Relaxed structures from a DFT study of an O vacancy in amorphous Ga2O3

They can include metastable forms and reference structures, such as a clean host or a free molecule. Learned potentials proposed many of the starting structures, and made any amorphous part.

A periodic cell (Ga72O107, charge +2), relaxed in HSE06:
179
Lattice="12.9577 0 0 0 12.9577 0 0 0 12.9577" pbc="T T T"
Ga 9.186 2.079 0.086
O 8.135 7.031 0.277
O 11.705 12.397 0.285
O 1.663 5.301 0.358
O 10.401 8.956 0.386
Ga 8.107 11.892 0.36
Ga 3.92 2.058 0.587
O 2.312 2.873 0.632
O 10.581 3.152 0.722
O 8.068 3.417 0.674
O 3.028 8.194 0.669
Ga 0.51 11.997 0.742
O 0.181 7.782 0.819
O 9.181 0.505 0.948
Ga 6.287 3.523 0.882
Ga 9.523 4.801 0.863
O 11.344 5.667 0.934
O 5.109 10.087 1.004
O 6.088 7.589 1.518
Ga 1.538 8.776 1.536
O 1.122 10.487 1.609
O 5.318 2.147 1.825
O 6.116 5.023 1.848
O 9.185 11.097 1.762
O 6.848 12.271 1.833
Ga 1.691 4.25 1.929
Ga 4.502 8.387 1.902
Ga 10.644 12.458 1.929
Ga 12.354 6.649 2.103
Ga 7.76 7.001 2.244
Ga 10.263 9.511 2.202
Ga 11.49 3.012 2.285
O 8.946 5.517 2.433
O 0.768 12.761 2.391
O 0.393 3.013 2.488
O 11.607 10.852 2.517
Ga 5.604 10.997 2.582
O 11.433 1.192 2.713
O 3.267 4.098 2.944
Ga 4.725 5.317 2.908
O 0.864 5.822 2.921
O 3.756 6.837 2.856
O 8.827 8.458 2.881
O 11.577 8.049 3.042
Ga 5.871 0.987 3.089
O 4.637 12.543 3.101
Ga 8.196 12.166 3.207
Ga 0.591 1.36 3.309
O 4.54 9.584 3.345
Ga 0.397 11.08 3.302
O 1.802 8.566 3.439
O 10.957 3.926 3.703
O 7.571 0.987 3.782
Ga 2.164 6.765 3.841
O 9.892 12.448 3.824
O 2.382 1.42 3.978
O 7.038 10.943 4.021
Ga 9.536 4.879 4.125
O 7.362 6.685 4.158
O 2.155 11.265 4.205
Ga 3.201 12.749 4.221
Ga 3.464 2.904 4.348
Ga 3.035 9.661 4.364
Ga 10.929 0.807 4.507
O 5.081 1.985 4.616
O 5.144 5.018 4.703
Ga 8.778 7.903 4.689
Ga 11.748 8.708 4.724
O 8.059 3.813 4.827
O 12.745 0.662 4.881
O 12.801 10.224 4.876
O 9.883 6.432 5.13
Ga 8.195 1.969 5.247
Ga 6.899 5.211 5.173
O 10.027 9.314 5.16
O 2.592 6.7 5.586
O 9.966 1.759 5.71
Ga 7.389 10.484 5.735
O 2.898 3.796 5.802
O 4.12 12.697 5.853
O 7.556 8.661 6.003
Ga 3.949 5.519 6.095
O 3.819 9.641 6.052
Ga 5.387 1.09 6.213
O 11.972 7.83 6.292
O 12.774 2.92 6.417
O 7.206 1.016 6.546
Ga 0.401 1.117 6.614
Ga 11.084 6.143 6.631
Ga 0.433 10.58 6.605
O 8.8 11.323 6.647
O 10.291 4.412 6.677
O 4.799 7.164 6.835
Ga 4.508 11.152 6.789
Ga 10.141 10.025 6.854
O 6.29 11.342 6.936
O 1.16 12.215 6.911
O 7.113 5.68 6.981
Ga 6.585 7.487 7.037
O 1.43 9.074 7
O 12.863 5.733 7.14
Ga 11.01 2.666 7.168
Ga 3.275 8.225 7.255
O 11.663 10.933 7.375
O 2.047 1.575 7.474
Ga 3.26 3.085 7.503
O 4.665 4.436 7.451
Ga 0.513 7.473 7.466
O 11.82 0.898 7.684
Ga 0.429 4.1 7.713
O 4.654 1.761 7.75
Ga 7.754 12.443 7.806
Ga 2.386 12.857 8.144
Ga 9.299 4.721 8.222
O 2.233 7.042 8.31
O 9.826 8.979 8.308
O 9.558 2.839 8.447
O 10.299 6.288 8.439
O 3.761 11.638 8.377
O 2.11 4.24 8.456
Ga 11.233 12.361 8.501
Ga 6.049 4.806 8.6
O 6.936 8.02 8.789
O 12.164 3.407 8.922
O 4.258 8.893 8.905
O 9.457 12.946 8.907
O 12.617 8.037 9.074
O 6.948 0.493 9.293
O 7.848 4.816 9.341
Ga 8.305 9.193 9.314
O 7.637 10.882 9.323
Ga 5.465 1.641 9.419
Ga 2.785 5.717 9.516
Ga 10.79 7.699 9.549
O 4.843 5.993 9.659
Ga 3.641 10.392 9.738
Ga 9.545 1.666 9.796
O 5.64 3.413 9.845
Ga 5.398 7.753 9.805
O 1.638 12.664 9.777
O 1.874 9.973 9.91
O 11.884 11.774 10.17
Ga 0.997 8.36 10.31
O 4.19 0.741 10.41
Ga 12.537 2.627 10.493
Ga 7.753 12.233 10.527
Ga 0.666 11.208 10.645
O 9.274 8.389 10.677
O 11.127 1.421 10.852
O 3.009 4.472 10.93
O 2.096 7.021 10.938
O 1.27 2.15 11.131
Ga 8.149 4.281 11.114
O 8.603 2.403 11.23
O 4.673 10.84 11.212
Ga 2.298 0.635 11.261
Ga 4.872 4.5 11.326
O 11.593 7.08 11.291
O 5.876 8.142 11.541
O 0.062 9.513 11.524
O 12.757 4.135 11.607
O 9.223 12.187 11.634
Ga 11 12.619 11.577
Ga 4.892 12.634 11.76
O 9.69 4.971 11.911
O 6.677 5.069 11.852
Ga 11.523 5.396 12.035
O 6.685 12.545 12.033
Ga 1.668 3.811 12.053
O 1.282 12.185 12.11
Ga 5.848 9.819 12.337
O 5.075 3.059 12.507
Ga 11.945 8.444 12.517
Ga 8.797 8.564 12.456
O 7.674 10.076 12.534
O 4.486 5.972 12.576
Ga 2.785 6.609 12.631
O 3.557 0.409 12.814
Ga 6.242 6.658 12.82

A periodic cell (Ga72O107, charge +2), relaxed in r2SCAN:
179
Lattice="12.9577 0 0 0 12.9577 0 0 0 12.9577" pbc="T T T"
O 3.477 0.352 0.085
O 11.642 12.047 0.062
O 8.062 7.081 0.221
O 10.367 9.035 0.336
O 9.445 0.515 0.436
O 1.682 5.339 0.364
Ga 7.637 0.811 0.472
O 2.999 8.189 0.649
Ga 0.496 12.017 0.55
O 0.186 7.814 0.729
O 5.343 11.035 0.67
Ga 3.819 1.988 0.803
O 2.228 2.877 0.789
O 7.671 2.72 0.871
Ga 6.059 3.696 0.913
O 5.847 8.283 0.882
O 10.601 2.834 1
Ga 9.076 3.925 1.11
O 11.707 5.361 1.277
Ga 1.504 8.86 1.468
O 1.108 10.594 1.546
Ga 10.514 12.276 1.606
O 6.31 5.333 1.702
Ga 4.391 8.348 1.928
O 6.939 0.072 1.99
Ga 1.786 4.348 1.98
Ga 8.207 6.683 2.037
O 9.091 11.101 1.984
O 5.125 2.41 2.122
Ga 12.561 6.756 2.14
O 0.347 0.005 2.163
Ga 11.639 3.751 2.223
Ga 10.257 9.543 2.211
O 9.147 5.098 2.468
O 11.545 10.898 2.52
Ga 5.585 11.231 2.488
O 0.356 3.165 2.564
O 9.071 8.219 2.696
O 0.99 5.895 2.957
O 11.728 8.106 3.008
O 4.417 9.834 3.019
O 3.179 4.476 3.148
O 4.24 6.941 3.087
O 10.021 0.324 3.176
Ga 0.753 1.48 3.176
Ga 0.301 11.229 3.212
Ga 8.281 12.34 3.205
O 4.696 12.684 3.218
Ga 5.906 1.171 3.309
O 1.994 8.48 3.27
Ga 5.724 5.871 3.375
O 7.291 6.773 3.665
O 2.474 1.55 3.804
O 10.746 3.315 3.775
Ga 2.492 6.617 3.768
O 7.027 10.988 3.805
O 2.087 11.472 3.946
Ga 2.934 9.822 4.178
O 7.468 0.742 4.333
Ga 10.876 1.475 4.336
Ga 3.553 3.102 4.293
Ga 3.216 12.875 4.281
Ga 9.51 4.544 4.548
Ga 8.835 7.743 4.492
O 12.641 0.924 4.619
Ga 11.826 8.683 4.716
O 4.996 2.002 4.816
O 7.934 3.628 4.76
O 12.954 10.156 4.759
O 5.297 4.896 4.86
O 9.928 6.3 4.994
O 10.063 9.264 4.965
Ga 8.194 1.91 5.532
Ga 7.309 10.325 5.489
O 2.643 6.724 5.569
O 7.711 8.454 5.742
O 2.906 3.857 5.834
O 9.944 1.612 5.896
O 3.505 9.731 5.905
Ga 6.489 4.007 6.003
O 3.866 12.71 5.99
Ga 3.957 5.494 6.136
O 11.863 7.807 6.319
O 12.637 2.954 6.394
Ga 5.386 1.038 6.466
Ga 0.329 1.147 6.475
O 10.163 4.319 6.55
Ga 0.415 10.574 6.533
Ga 11.005 6.077 6.642
O 8.597 11.041 6.596
O 6.837 2.266 6.728
O 5.969 9.882 6.676
Ga 10.052 9.856 6.721
Ga 4.641 11.122 6.724
O 4.781 7.112 6.831
O 1.091 12.241 6.774
Ga 6.315 8.055 6.867
O 6.261 12.4 6.853
O 12.79 5.68 7.128
Ga 3.136 8.209 7.071
O 1.28 9.045 7.095
O 11.565 10.88 7.13
O 1.981 1.609 7.229
O 7.321 5.086 7.259
Ga 10.962 2.601 7.372
O 4.848 4.263 7.369
Ga 3.245 3.024 7.492
Ga 0.412 7.422 7.511
O 11.893 0.908 7.702
Ga 0.439 4.056 7.674
Ga 2.54 12.89 7.852
O 4.401 1.567 8.004
Ga 7.715 12.116 7.995
Ga 8.988 4.668 8.133
O 2.184 6.977 8.225
Ga 11.138 12.32 8.212
O 9.798 8.901 8.253
O 3.81 11.558 8.305
O 9.392 12.94 8.328
O 2.128 4.21 8.44
O 10.189 6.161 8.386
O 9.448 2.804 8.531
O 6.927 7.927 8.623
Ga 6.108 4.727 8.747
O 4.188 8.809 8.822
O 12.196 3.372 8.948
O 12.541 7.865 9.17
Ga 8.252 9.074 9.234
O 7.074 0.671 9.291
O 7.59 10.818 9.421
Ga 2.743 5.727 9.504
Ga 10.706 7.545 9.53
Ga 8.801 1.357 9.563
Ga 5.434 1.509 9.593
O 7.863 4.936 9.639
O 4.804 5.898 9.625
O 1.771 12.803 9.561
Ga 5.373 7.678 9.657
Ga 3.721 10.356 9.689
O 1.897 10.003 9.865
O 11.944 11.767 9.873
O 5.605 3.334 9.958
Ga 0.974 8.426 10.298
Ga 0.766 11.385 10.337
Ga 12.659 2.618 10.507
O 9.261 8.291 10.605
O 4.307 0.546 10.692
O 2.1 7.074 10.885
O 9.327 12.635 10.887
O 2.932 4.517 10.966
O 1.413 2.185 11.127
Ga 7.813 11.643 11.113
Ga 2.457 0.643 11.156
O 11.449 1.398 11.246
O 8.725 2.382 11.22
Ga 8.162 4.197 11.24
O 4.742 10.7 11.205
O 5.996 8.028 11.331
Ga 11.08 12.48 11.327
Ga 4.79 4.415 11.359
O 11.392 6.899 11.485
O 12.939 9.517 11.454
O 12.679 4.035 11.78
O 1.274 12.254 11.918
Ga 1.656 3.796 12.149
O 6.668 4.829 12.129
O 6.73 12.889 12.058
O 7.68 10.078 12.156
Ga 4.882 12.349 12.223
Ga 11.415 5.267 12.327
Ga 10.126 1.929 12.4
O 9.602 4.662 12.374
Ga 11.891 8.437 12.445
Ga 8.803 8.585 12.374
Ga 5.832 9.611 12.446
O 4.482 5.96 12.534
O 4.86 3.029 12.63
Ga 2.777 6.617 12.558
Ga 6.199 6.679 12.756

A periodic cell (Ga72O107, charge +2), relaxed in HSE06:
179
Lattice="12.9577 0 0 0 12.9577 0 0 0 12.9577" pbc="T T T"
O 3.491 0.362 0.06
O 11.641 12.056 0.075
O 8.056 7.096 0.228
O 10.364 9.028 0.335
O 9.443 0.521 0.447
O 1.702 5.334 0.367
Ga 7.637 0.813 0.47
O 2.993 8.179 0.649
Ga 0.49 12.01 0.564
O 0.177 7.813 0.746
O 5.351 11.038 0.66
Ga 3.827 1.994 0.788
O 7.676 2.725 0.847
O 2.237 2.878 0.783
Ga 6.063 3.696 0.905
O 5.831 8.283 0.863
O 10.596 2.845 0.992
Ga 9.075 3.934 1.104
O 11.713 5.355 1.285
Ga 1.505 8.851 1.468
O 1.098 10.581 1.547
Ga 10.514 12.272 1.615
O 6.305 5.322 1.701
Ga 4.387 8.335 1.92
O 6.94 0.072 1.982
Ga 1.793 4.338 1.979
Ga 8.219 6.69 2.036
O 9.096 11.103 1.988
O 5.14 2.391 2.094
Ga 11.641 3.742 2.217
Ga 12.566 6.746 2.152
Ga 10.253 9.543 2.204
O 0.352 12.945 2.182
O 0.356 3.149 2.547
O 9.144 5.103 2.457
O 11.543 10.886 2.52
Ga 5.582 11.224 2.478
O 9.088 8.217 2.707
O 1.003 5.887 2.953
O 11.736 8.086 3.025
O 4.421 9.822 3.008
O 4.237 6.925 3.071
O 10.024 0.317 3.181
Ga 0.747 1.473 3.18
O 3.179 4.446 3.15
Ga 0.303 11.209 3.213
Ga 8.275 12.347 3.193
O 4.691 12.674 3.201
Ga 5.896 1.161 3.296
O 2.005 8.475 3.266
Ga 5.731 5.87 3.368
O 7.287 6.787 3.645
O 2.463 1.531 3.81
O 10.748 3.315 3.77
Ga 2.497 6.614 3.765
O 7.024 11.001 3.8
O 2.092 11.453 3.945
Ga 2.947 9.812 4.173
O 7.465 0.754 4.311
Ga 10.869 1.476 4.338
Ga 3.534 3.079 4.3
Ga 3.218 12.861 4.272
Ga 8.83 7.74 4.498
O 12.635 0.949 4.626
Ga 9.526 4.542 4.563
Ga 11.82 8.677 4.723
O 4.981 1.983 4.798
O 7.944 3.642 4.764
O 12.94 10.156 4.766
O 5.316 4.912 4.865
O 9.916 6.298 5.007
O 10.063 9.251 4.989
Ga 8.183 1.919 5.511
Ga 7.306 10.335 5.48
O 2.658 6.712 5.56
O 7.686 8.465 5.72
O 2.923 3.849 5.838
O 9.929 1.625 5.885
O 3.499 9.722 5.902
Ga 6.497 4.019 6.005
O 3.873 12.702 5.975
Ga 3.971 5.492 6.13
O 11.88 7.784 6.311
O 12.639 2.957 6.419
Ga 5.379 1.039 6.458
Ga 0.326 1.153 6.482
Ga 0.405 10.569 6.537
O 10.171 4.323 6.552
O 8.586 11.043 6.599
O 6.825 2.271 6.697
Ga 11.009 6.076 6.651
O 5.957 9.902 6.652
Ga 10.042 9.869 6.729
Ga 4.625 11.127 6.724
O 4.781 7.125 6.824
O 1.077 12.236 6.782
Ga 6.301 8.083 6.862
O 6.255 12.411 6.871
Ga 3.133 8.203 7.066
O 1.272 9.044 7.099
O 11.557 10.879 7.146
O 1.982 1.597 7.236
O 12.785 5.678 7.162
O 7.326 5.074 7.271
Ga 10.96 2.599 7.369
O 4.85 4.276 7.368
Ga 3.243 3.025 7.493
Ga 0.411 7.421 7.521
O 11.878 0.903 7.685
Ga 0.431 4.056 7.704
Ga 2.51 12.879 7.865
O 4.409 1.586 7.992
Ga 7.712 12.126 8.002
Ga 8.992 4.667 8.136
O 2.186 6.976 8.22
Ga 11.14 12.322 8.225
O 9.792 8.903 8.251
O 3.787 11.554 8.299
O 9.393 12.936 8.347
O 2.13 4.209 8.441
O 10.186 6.164 8.386
O 9.454 2.808 8.524
O 6.918 7.957 8.614
Ga 6.107 4.728 8.747
O 4.185 8.812 8.825
O 12.203 3.351 8.968
O 12.537 7.867 9.177
Ga 8.253 9.08 9.234
O 7.077 0.694 9.287
O 7.606 10.827 9.427
Ga 2.748 5.731 9.499
Ga 10.702 7.549 9.523
Ga 8.8 1.369 9.558
Ga 5.43 1.519 9.584
O 7.866 4.924 9.639
O 4.806 5.909 9.616
O 1.773 12.797 9.581
Ga 5.374 7.684 9.652
Ga 3.712 10.355 9.688
O 1.892 10.005 9.89
O 11.951 11.78 9.887
O 5.596 3.343 9.955
Ga 0.967 8.427 10.307
Ga 0.767 11.387 10.36
Ga 12.664 2.616 10.531
O 9.264 8.296 10.6
O 4.311 0.551 10.681
O 2.095 7.076 10.883
O 9.337 12.636 10.903
O 2.933 4.529 10.964
O 1.421 2.186 11.134
Ga 7.828 11.643 11.12
Ga 2.463 0.644 11.169
O 8.744 2.394 11.212
Ga 8.168 4.204 11.243
O 4.737 10.7 11.2
O 11.458 1.399 11.273
O 6.004 8.033 11.321
Ga 11.086 12.487 11.34
Ga 4.791 4.423 11.355
O 11.39 6.894 11.495
O 12.931 9.505 11.463
O 12.687 4.04 11.788
O 1.268 12.259 11.936
Ga 1.665 3.8 12.149
O 6.673 4.837 12.125
O 7.683 10.075 12.149
O 6.738 12.884 12.057
Ga 4.891 12.348 12.207
Ga 11.419 5.265 12.335
Ga 10.12 1.925 12.406
O 9.605 4.671 12.375
Ga 8.805 8.585 12.368
Ga 5.834 9.613 12.437
O 4.489 5.971 12.513
Ga 2.782 6.612 12.548
Ga 11.89 8.424 12.454
O 4.859 3.048 12.626
Ga 6.202 6.685 12.744

A periodic cell (Ga72O107, charge +2), relaxed in r2SCAN:
179
Lattice="12.9577 0 0 0 12.9577 0 0 0 12.9577" pbc="T T T"
Ga 9.071 2.082 0.002
O 3.506 0.46 0.065
O 11.743 12.372 0.209
O 8.078 7.111 0.305
O 10.398 9.002 0.328
Ga 8.067 11.912 0.338
O 1.554 5.338 0.369
O 10.534 3.126 0.602
O 4.966 10.908 0.618
O 7.996 3.418 0.738
O 0.136 7.775 0.702
O 2.873 8.205 0.667
Ga 0.554 12.017 0.717
O 9.202 0.524 0.842
Ga 3.906 2.086 0.759
O 2.314 2.967 0.809
Ga 9.497 4.705 0.907
O 5.8 8.279 0.899
Ga 6.228 3.743 0.993
O 11.337 5.6 0.977
O 6.231 5.473 1.613
Ga 1.392 8.757 1.604
O 1.067 10.489 1.653
O 9.201 11.136 1.738
O 6.902 12.394 1.823
Ga 4.299 8.423 1.855
Ga 10.641 12.547 1.865
Ga 1.645 4.367 2.009
Ga 12.344 6.7 2.046
O 5.222 2.496 2.099
Ga 11.464 2.979 2.136
Ga 8.181 6.956 2.144
Ga 10.358 9.631 2.138
O 0.957 12.826 2.338
Ga 5.496 11.274 2.385
O 11.62 1.166 2.471
O 0.293 3.176 2.55
O 9.103 5.364 2.569
O 11.611 11.005 2.553
O 9.036 8.473 2.808
O 0.839 5.96 2.914
O 11.705 8.191 2.942
O 4.092 6.981 2.986
O 4.432 9.842 3.031
O 4.605 12.795 3.072
Ga 0.605 1.439 3.211
Ga 8.175 12.216 3.208
Ga 5.812 1.24 3.281
O 2.962 4.521 3.309
Ga 5.648 6.075 3.251
Ga 0.398 11.203 3.318
O 1.939 8.457 3.409
O 10.553 3.223 3.727
O 7.185 6.978 3.719
O 9.848 12.78 3.679
Ga 2.398 6.56 3.789
O 7.483 0.976 3.908
O 2.382 1.588 3.998
O 7.009 10.979 3.981
O 2.165 11.335 4.213
Ga 3.157 12.867 4.207
Ga 10.866 1.238 4.307
Ga 3.038 9.708 4.253
Ga 3.454 3.11 4.365
Ga 9.557 4.622 4.435
Ga 8.782 7.926 4.599
O 5.326 5.047 4.727
Ga 11.77 8.725 4.673
O 12.673 0.793 4.765
O 5.043 2.141 4.816
O 12.841 10.218 4.838
O 7.988 3.591 5.011
O 9.884 6.421 4.99
O 10.047 9.308 5.128
Ga 8.208 1.751 5.415
O 2.759 6.72 5.58
Ga 7.334 10.48 5.68
Ga 6.704 4.55 5.844
O 4.106 12.708 5.834
O 9.961 1.612 5.886
O 7.556 8.63 5.878
O 3.884 9.561 5.906
O 3.118 3.864 6.019
Ga 4.082 5.509 6.117
O 11.999 7.805 6.222
Ga 5.303 1.102 6.348
O 12.74 2.948 6.41
Ga 0.306 1.093 6.518
O 10.268 4.411 6.453
Ga 11.085 6.162 6.565
Ga 0.403 10.53 6.59
O 8.753 11.294 6.621
O 7.113 0.933 6.682
Ga 4.46 11.106 6.722
O 7.705 5.782 6.809
Ga 10.107 10.021 6.826
O 1.084 12.19 6.827
O 4.95 7.018 6.899
Ga 6.764 7.391 6.977
O 1.452 9.044 6.957
O 6.239 11.23 6.956
O 12.86 5.706 7.117
Ga 3.298 8.14 7.12
Ga 10.988 2.66 7.209
O 5.452 4.259 7.195
O 1.958 1.495 7.383
Ga 0.53 7.448 7.424
O 11.634 10.916 7.358
Ga 3.126 2.896 7.589
O 11.853 0.926 7.738
Ga 0.42 4.087 7.735
O 4.539 1.714 7.923
Ga 7.714 12.353 7.866
Ga 9.084 4.851 7.985
Ga 2.262 12.774 8.119
O 2.245 6.965 8.233
O 10.276 6.252 8.345
O 9.792 8.94 8.267
O 3.674 11.596 8.299
O 9.508 2.976 8.396
O 2.149 4.188 8.483
Ga 11.192 12.373 8.467
O 6.971 7.976 8.708
O 9.42 0.053 8.813
O 4.227 8.843 8.763
Ga 5.969 4.612 8.897
O 12.18 3.398 8.953
O 12.593 8.01 9.01
O 6.877 0.453 9.344
O 7.76 4.818 9.342
Ga 8.279 9.177 9.305
O 7.644 10.882 9.305
Ga 10.761 7.666 9.489
Ga 5.33 1.447 9.637
Ga 2.719 5.723 9.564
O 4.738 5.914 9.586
Ga 9.465 1.72 9.72
Ga 5.383 7.702 9.656
Ga 3.66 10.341 9.678
O 1.85 10.004 9.817
O 1.512 12.756 9.754
O 5.397 3.271 10.013
O 11.836 11.777 10.137
Ga 0.969 8.406 10.237
Ga 12.517 2.575 10.527
O 4.135 0.476 10.618
Ga 0.64 11.241 10.596
Ga 7.594 12.177 10.597
O 9.257 8.366 10.658
O 11.039 1.433 10.813
O 2.037 7.042 10.89
O 2.895 4.465 10.996
Ga 8.119 4.351 11.124
O 4.724 10.677 11.108
O 8.53 2.472 11.175
O 11.558 7.044 11.241
Ga 2.343 0.591 11.304
O 1.231 2.093 11.277
O 5.975 8.063 11.335
O 0.017 9.533 11.435
Ga 4.736 4.476 11.459
Ga 10.932 12.615 11.541
O 12.695 4.093 11.648
O 9.171 12.136 11.579
O 6.595 5.088 11.82
O 9.614 5.045 11.97
Ga 11.479 5.385 12.049
O 1.405 12.069 12.098
O 6.644 12.64 12.092
Ga 1.593 3.778 12.163
Ga 4.803 12.288 12.209
Ga 11.903 8.462 12.415
Ga 8.765 8.646 12.425
Ga 5.776 9.623 12.433
O 4.385 6.03 12.544
O 7.609 10.095 12.511
Ga 2.666 6.628 12.611
O 5.035 3.119 12.679
Ga 6.156 6.705 12.797

A periodic cell (Ga72O107, charge +2), relaxed in HSE06:
179
Lattice="12.9577 0 0 0 12.9577 0 0 0 12.9577" pbc="T T T"
O 3.52 0.468 0.045
Ga 9.071 2.086 0.005
O 11.736 12.369 0.216
O 8.072 7.126 0.309
O 10.397 8.999 0.329
Ga 8.068 11.909 0.33
O 1.579 5.338 0.372
O 10.528 3.125 0.62
O 4.966 10.914 0.602
Ga 3.915 2.09 0.743
O 7.993 3.421 0.726
O 0.132 7.779 0.711
O 2.873 8.2 0.664
Ga 0.541 12.016 0.725
O 9.2 0.523 0.829
O 2.328 2.972 0.804
Ga 9.496 4.699 0.913
O 5.788 8.281 0.881
Ga 6.229 3.742 0.991
O 11.344 5.598 0.99
O 6.222 5.467 1.606
Ga 1.399 8.758 1.595
O 1.048 10.482 1.649
O 9.204 11.14 1.733
O 6.903 12.376 1.815
Ga 4.299 8.415 1.85
Ga 10.633 12.548 1.866
Ga 1.655 4.362 2.009
O 5.235 2.478 2.075
Ga 11.473 2.98 2.14
Ga 12.352 6.699 2.054
Ga 8.194 6.968 2.141
Ga 10.358 9.636 2.133
O 0.935 12.816 2.349
Ga 5.486 11.278 2.365
O 11.616 1.169 2.475
O 0.304 3.163 2.539
O 9.096 5.366 2.563
O 11.602 11.003 2.564
O 9.054 8.473 2.816
O 0.852 5.957 2.911
O 4.098 6.972 2.976
O 11.711 8.181 2.952
O 4.437 9.84 3.017
O 4.606 12.791 3.075
Ga 0.599 1.432 3.217
Ga 5.659 6.078 3.244
Ga 8.167 12.217 3.201
Ga 5.801 1.243 3.279
O 2.962 4.507 3.314
Ga 0.394 11.188 3.316
O 1.959 8.458 3.393
O 10.563 3.235 3.725
O 7.187 6.992 3.699
O 9.835 12.795 3.666
Ga 2.408 6.559 3.782
O 7.471 0.981 3.898
O 2.376 1.575 4.002
O 7.019 10.985 3.986
Ga 3.048 9.71 4.241
O 2.171 11.33 4.201
Ga 3.161 12.862 4.21
Ga 10.859 1.243 4.3
Ga 3.432 3.1 4.376
Ga 9.557 4.622 4.433
Ga 8.788 7.923 4.601
O 5.349 5.066 4.73
Ga 11.772 8.719 4.677
O 12.662 0.823 4.774
O 5.024 2.134 4.806
O 12.846 10.211 4.841
O 7.99 3.597 5.016
O 9.88 6.414 4.99
O 10.056 9.294 5.149
Ga 8.193 1.753 5.405
O 2.776 6.715 5.568
Ga 7.335 10.479 5.678
Ga 6.719 4.57 5.848
O 4.11 12.706 5.833
O 9.946 1.623 5.869
O 7.555 8.63 5.868
O 3.866 9.566 5.905
O 3.139 3.864 6.027
Ga 4.1 5.512 6.109
O 12.016 7.778 6.206
Ga 5.293 1.11 6.344
O 12.729 2.951 6.445
Ga 0.291 1.096 6.529
O 10.263 4.416 6.456
Ga 11.088 6.156 6.568
Ga 0.392 10.524 6.595
O 8.744 11.289 6.63
O 7.1 0.928 6.667
Ga 4.457 11.105 6.721
O 7.713 5.795 6.817
Ga 10.099 10.023 6.835
O 1.062 12.187 6.835
O 4.955 7.026 6.892
Ga 6.767 7.399 6.977
O 1.438 9.042 6.976
O 6.234 11.22 6.952
O 12.851 5.702 7.147
Ga 3.296 8.134 7.116
Ga 10.971 2.656 7.192
O 5.474 4.275 7.193
O 1.952 1.481 7.381
Ga 0.526 7.442 7.435
O 11.624 10.916 7.367
Ga 3.102 2.892 7.589
O 11.829 0.922 7.73
Ga 0.4 4.088 7.773
O 4.533 1.732 7.914
Ga 7.7 12.349 7.864
Ga 9.091 4.856 7.991
Ga 2.244 12.761 8.121
O 2.25 6.954 8.221
O 10.276 6.257 8.344
O 9.792 8.943 8.275
O 3.653 11.582 8.288
O 9.525 2.981 8.4
O 2.14 4.182 8.489
Ga 11.186 12.373 8.476
O 6.966 7.992 8.703
O 9.418 0.06 8.831
O 4.217 8.835 8.766
Ga 5.977 4.609 8.898
O 12.186 3.391 8.993
O 12.592 8.002 9.022
O 6.862 0.444 9.332
O 7.769 4.806 9.342
Ga 8.28 9.18 9.307
O 7.655 10.887 9.305
Ga 10.759 7.663 9.492
Ga 5.323 1.45 9.625
Ga 2.724 5.724 9.558
O 4.744 5.915 9.576
Ga 9.495 1.731 9.725
Ga 5.383 7.703 9.651
Ga 3.654 10.335 9.674
O 1.849 10.003 9.845
O 1.518 12.748 9.763
O 5.403 3.271 10.009
O 11.841 11.784 10.144
Ga 0.964 8.409 10.247
O 4.133 0.482 10.608
Ga 12.523 2.576 10.56
Ga 0.64 11.242 10.611
Ga 7.606 12.189 10.586
O 9.258 8.371 10.658
O 11.049 1.429 10.83
O 2.035 7.043 10.884
O 2.901 4.475 10.993
Ga 8.126 4.352 11.128
O 4.719 10.676 11.1
O 8.552 2.479 11.174
Ga 2.346 0.591 11.307
O 1.244 2.098 11.282
O 11.551 7.038 11.251
O 5.976 8.068 11.326
O 0.007 9.529 11.438
Ga 4.743 4.482 11.451
Ga 10.93 12.612 11.548
O 9.172 12.133 11.578
O 12.699 4.089 11.68
O 6.601 5.096 11.807
O 9.618 5.042 11.984
Ga 11.482 5.383 12.066
O 1.388 12.085 12.107
O 6.647 12.632 12.078
Ga 1.605 3.784 12.165
Ga 4.808 12.287 12.189
Ga 11.901 8.454 12.42
Ga 8.766 8.65 12.423
Ga 5.778 9.626 12.424
O 4.393 6.04 12.522
O 7.61 10.092 12.512
Ga 2.675 6.627 12.599
O 5.036 3.135 12.677
Ga 6.159 6.711 12.787
